Relaxed crystal structures

YHfB3Sb (P-6m2), relaxed in r2SCAN:
{"group": "P-6m2", "cell": {"a": 3.225, "c": 20.228}, "sites": [["B", "1c", "1/3", "2/3", 0], ["B", "1e", "2/3", "1/3", 0], ["Hf", "2g", 0, 0, 0.0848], ["B", "2h", "1/3", "2/3", 0.1697], ["B", "2i", "2/3", "1/3", 0.1697], ["Y", "2g", 0, 0, 0.2632], ["Sb", "2h", "1/3", "2/3", 0.3975]]}

YMoTlB3 (P-3m1), relaxed in r2SCAN:
{"group": "P-3m1", "cell": {"a": 3.222, "c": 18.044}, "sites": [["B", "2d", "1/3", "2/3", 0], ["Mo", "2c", 0, 0, 0.0808], ["B", "2d", "1/3", "2/3", 0.1724], ["B", "2d", "2/3", "1/3", 0.1724], ["Y", "2c", 0, 0, 0.2722], ["Tl", "2d", "1/3", "2/3", 0.4255]]}

YScZrPbB3N (P-6m2), relaxed in r2SCAN:
{"group": "P-6m2", "cell": {"a": 3.251, "c": 24.73}, "sites": [["B", "1c", "1/3", "2/3", 0], ["B", "1e", "2/3", "1/3", 0], ["Zr", "2g", 0, 0, 0.0703], ["B", "2h", "1/3", "2/3", 0.1409], ["B", "2i", "2/3", "1/3", 0.1426], ["Sc", "2g", 0, 0, 0.2134], ["N", "2h", "1/3", "2/3", 0.2663], ["Y", "2i", "2/3", "1/3", 0.3203], ["Pb", "2h", "1/3", "2/3", 0.4346]]}

YScZrPbB3N (P-6m2), relaxed in PBEsol:
{"group": "P-6m2", "cell": {"a": 3.232, "c": 24.385}, "sites": [["B", "1c", "1/3", "2/3", 0], ["B", "1e", "2/3", "1/3", 0], ["Zr", "2g", 0, 0, 0.0705], ["B", "2h", "1/3", "2/3", 0.1412], ["B", "2i", "2/3", "1/3", 0.1426], ["Sc", "2g", 0, 0, 0.2138], ["N", "2h", "1/3", "2/3", 0.2664], ["Y", "2i", "2/3", "1/3", 0.3209], ["Pb", "2g", 0, 0, 0.4353]]}
